Relaxed structures from a DFT study of these cases:
- Ge in place of one W atom in the top plane of the W(110) surface
- Ge in place of one W atom 2.2 Å below the W(110) surface
- Ge in place of one W atom 4.4 Å below the W(110) surface

They can include metastable forms, forms that only their symmetry keeps from distorting, and reference structures, such as a clean host or a free molecule. Many lattices were held, and may come from another functional. Learned potentials proposed many of the starting structures, and made any amorphous part.

A slab (1 Ge and 47 W atoms), relaxed in rev-vdW-DF2 with the first 16 atoms held:
48
Lattice="7.7703 0 0 -2.5901 7.3259 0 0 0 24.7" pbc="T T F"
W 0 0 5.5
W 2.59 0.916 5.5
W 5.18 1.831 5.5
W 0 2.747 5.5
W 2.59 3.663 5.5
W 5.18 4.579 5.5
W 0 5.494 5.5
W 2.59 6.41 5.5
W 3.885 0 7.743
W 6.475 0.916 7.743
W 1.295 1.831 7.743
W 3.885 2.747 7.743
W -1.295 3.663 7.743
W 1.295 4.579 7.743
W 3.885 5.494 7.743
W -1.295 6.41 7.743
W 0 0 9.991
W 2.59 0.915 9.985
W 5.178 1.833 9.986
W 0 2.747 9.994
W 2.592 3.661 9.986
W 5.18 4.579 9.985
W 0.001 5.494 9.991
W 2.59 6.41 9.994
W 3.888 0.003 12.225
W 6.479 0.913 12.232
W 1.297 1.835 12.225
W 3.885 2.747 12.234
W 6.474 3.659 12.225
W 1.291 4.581 12.232
W 3.882 5.492 12.225
W -1.295 6.41 12.219
W 7.768 0.002 14.469
W 2.574 0.893 14.478
W 5.186 1.827 14.48
W 0 2.747 14.488
W 2.584 3.667 14.48
W 5.196 4.601 14.478
W 0.002 5.493 14.47
W 2.59 6.41 14.488
W 3.886 0.032 16.625
W 1.325 1.843 16.625
W 3.885 2.747 16.629
W 6.445 3.651 16.625
W 3.884 5.462 16.625
W 6.484 0.909 16.654
W 1.286 4.585 16.654
Ge -1.294 6.41 16.973

A slab (1 Ge and 47 W atoms), relaxed in rev-vdW-DF2 with the first 16 atoms held:
48
Lattice="7.7703 0 0 -2.5901 7.3259 0 0 0 24.7" pbc="T T F"
W 0 0 5.5
W 2.59 0.916 5.5
W 5.18 1.831 5.5
W 0 2.747 5.5
W 2.59 3.663 5.5
W 5.18 4.579 5.5
W 0 5.494 5.5
W 2.59 6.41 5.5
W 3.885 0 7.743
W 6.475 0.916 7.743
W 1.295 1.831 7.743
W 3.885 2.747 7.743
W -1.295 3.663 7.743
W 1.295 4.579 7.743
W 3.885 5.494 7.743
W -1.295 6.41 7.743
W 0 0.003 9.984
W 2.59 0.916 10
W 5.18 1.828 9.984
W -0.003 2.749 9.992
W 2.587 3.662 9.984
W 5.18 4.579 9.986
W 0.003 5.495 9.984
W 2.593 6.408 9.992
W 3.881 0.003 12.212
W 6.475 0.916 12.225
W 1.299 1.829 12.212
W 3.887 2.75 12.237
W -1.288 3.658 12.212
W 1.295 4.579 12.225
W 3.878 5.499 12.212
W -1.297 6.407 12.237
W 0.01 0.03 14.474
W 2.59 0.916 14.477
W 5.17 1.801 14.474
W -0.002 2.748 14.473
W 2.565 3.644 14.474
Ge 5.181 4.579 14.469
W 0.025 5.514 14.475
W 2.592 6.409 14.473
W 6.475 0.916 16.635
W 3.879 2.739 16.59
W -1.247 3.629 16.635
W 1.295 4.579 16.635
W 3.836 5.529 16.635
W -1.29 6.418 16.59
W 3.862 0.015 16.7
W 1.317 1.815 16.7

A slab (1 Ge and 47 W atoms), relaxed in rev-vdW-DF2 with the first 16 atoms held:
48
Lattice="7.7703 0 0 -2.5901 7.3259 0 0 0 24.7" pbc="T T F"
W 0 0 5.5
W 2.59 0.916 5.5
W 5.18 1.831 5.5
W 0 2.747 5.5
W 2.59 3.663 5.5
W 5.18 4.579 5.5
W 0 5.494 5.5
W 2.59 6.41 5.5
W 3.885 0 7.743
W 6.475 0.916 7.743
W 1.295 1.831 7.743
W 3.885 2.747 7.743
W -1.295 3.663 7.743
W 1.295 4.579 7.743
W 3.885 5.494 7.743
W -1.295 6.41 7.743
W 7.753 0.012 9.966
W 2.583 0.905 9.999
W 5.175 1.835 9.977
W 0 2.747 9.995
W 2.595 3.659 9.976
W 5.188 4.589 9.999
W 0.017 5.482 9.965
W 2.59 6.41 9.995
W 3.896 0.011 12.219
W 6.47 0.919 12.225
W 1.302 1.845 12.219
W 3.885 2.747 12.221
W 6.468 3.649 12.219
W 1.3 4.575 12.225
W 3.875 5.483 12.219
Ge -1.295 6.41 12.177
W 7.759 0.008 14.482
W 2.585 0.908 14.464
W 5.175 1.835 14.476
W 0 2.747 14.467
W 2.595 3.659 14.476
W 5.186 4.587 14.463
W 0.011 5.486 14.482
W 2.59 6.41 14.467
W 6.487 0.907 16.636
W 1.288 1.83 16.635
W 3.885 2.747 16.612
W -1.288 3.664 16.635
W 1.283 4.587 16.636
W 3.884 5.501 16.635
W -1.295 6.41 16.646
W 1.296 7.319 16.635
